Crystal record: RbScC2S2O4 (P-1)

RbScC2S2O4 was built from RbAlC2O6 (R-3; itself a constructed crystal) by replacing Al by Sc, then replacing 33.3% of the O by S in an ordered pattern.

Method
Structure relaxed by r2SCAN in our DFT code. Also run on that structure: the hybrid HSE06 (Quantum ESPRESSO). Relaxed separately: PBEsol (our DFT code).

Computing times, on virtual CPUs of a shared AMD EPYC server
Method | k-points | One run
r2SCAN (our DFT code) | 6×6×6 | 84 s on 1 CPU
PBEsol (our DFT code) | 6×6×6 | 55 s on 1 CPU
mBEEF (VASP) | 6×6×6 | not given
HSE06 (Quantum ESPRESSO) | 3×3×3 | not given
HSE06+BSE (VASP) | 6×6×6 | not given
One run is the wall time to compute the 10-atom cell from scratch, at fixed geometry with those k-points, plus any analysis of its bands, orbitals and charges, which differs between methods. The time of a method with +BSE in its name includes its semilocal bands and screening, but not the run whose gap it borrows.

The cell's proportions changed by 38% as it relaxed. The HSE06 k-mesh misses a band edge, which was reached by a step of 0.32 eV along the r2SCAN bands. The formation energy's elemental references include diamond-cubic C and the S8 molecule.

Structure
The crystal is triclinic (P-1). Its primitive cell in POSCAR format:
RbScC2S2O4
1.0
2.9784 4.7313 -0.1581
-2.3925 4.3775 0.5024
-0.9958 -2.8083 7.515
C O S Sc Rb
2 4 2 1 1
Direct
0.6995 0.8517 0.3314
0.3005 0.1483 0.6686
0.5143 0.7809 0.3396
0.4857 0.2191 0.6604
0.6716 0.1186 0.3554
0.3284 0.8814 0.6446
0.9907 0.5684 0.2696
0.0093 0.4316 0.7304
0.5 0.5 0.5
0 0 0

Properties
Band gap (eV): r2SCAN gives 2.72, HSE06 gives 3.71, PBEsol gives 2.26
Formation energy (eV/atom): r2SCAN gives −1.696, PBEsol gives −1.585
Volume per atom (Å³): r2SCAN gives 18.31, PBEsol gives 17.92
Mean static permittivity: r2SCAN gives 8.2, PBEsol gives 9.2

In r2SCAN the gap is indirect; the valence edge is mainly S p and O p; the conduction edge is mainly Sc d and C p. Excitons were added by the Bethe-Salpeter equation (HSE06+BSE, in VASP), on r2SCAN bands moved rigidly to the gap of HSE06. In tests, such excitons' binding energies lay 10 to 90% above those of published calculations. The ions are held still. In a polar crystal their screening weakens the real binding, at times severalfold if it is well under 1 eV. HSE06's gap is often 1 to 3 eV too narrow in a wide-gap crystal, and about 1 eV in a thin film, which puts the excitons too low by as much, and an index up to 15% too high. In HSE06+BSE, the lowest direct exciton's binding energy is 1.37 eV and the lowest bright exciton's energy is 2.85 eV. The binding energy counts from the smallest direct gap, and that exciton is dark or weak.

Stability
At 0 K, r2SCAN finds no imaginary vibration at the zone centre.